Relaxed structures: Fm-3m NdTe(100) on Fm-3m ZrN(100)

1 cell of NdTe(100) on 2 of ZrN(100), with [01-1] along [001]; the film is strained by +2.2% and +2.2% in the plane and −0.4% along its normal. The learned potential PET-MAD placed the film on the substrate, for up to three pairs of terminations. DFT then relaxed up to 6 Å on each side of the interface, with the rest of the substrate held and the rest of the film rigid, and the same atoms of each slab alone.

The interface (12 N, 4 Nd, 4 Te and 12 Zr atoms), relaxed in r2SCAN+rVV10:
32
Lattice="3.2387 3.2387 0 -3.2387 3.2387 0 0 0 38.4" pbc="T T F"
N -3.234 3.24 7.016
N 0.004 3.24 7.016
Zr -1.618 1.62 7.219
Zr -1.618 4.858 7.219
N -1.617 1.619 9.371
Zr -0.001 3.237 9.404
Zr 3.238 3.238 9.404
N -1.617 4.857 9.371
N 0 0 11.68
Zr -1.619 1.619 11.68
Zr 1.619 1.619 11.68
N 0 3.239 11.68
Zr 0 0 13.97
N -1.619 1.619 13.97
N 1.619 1.619 13.97
Zr 0 3.239 13.97
Zr -1.612 1.612 16.199
N -3.228 3.228 16.345
N 0.007 3.231 16.346
Zr -1.609 4.847 16.297
N -1.606 1.605 18.385
Zr -3.229 3.228 18.55
Zr 0.018 3.22 18.551
N -1.604 4.842 18.658
Nd -1.54 4.778 21.347
Te 1.714 4.763 21.433
Nd -1.412 1.412 24.512
Te -1.415 4.653 24.602
Te -1.391 1.391 27.648
Nd -1.392 4.63 27.8
Nd -1.393 1.396 30.724
Te -1.391 4.634 31.137

The strained slab of Fm-3m NdTe(100) alone (4 Nd and 4 Te atoms), relaxed in r2SCAN+rVV10:
8
Lattice="3.2387 3.2387 0 -3.2387 3.2387 0 0 0 24" pbc="T T F"
Te -1.254 1.257 7.093
Nd -1.254 4.496 7.575
Nd -1.258 1.258 10.331
Te -1.258 4.497 10.573
Te 1.969 4.505 13.542
Nd -1.271 4.505 13.694
Nd 1.966 4.509 16.617
Te -1.27 4.509 17.03
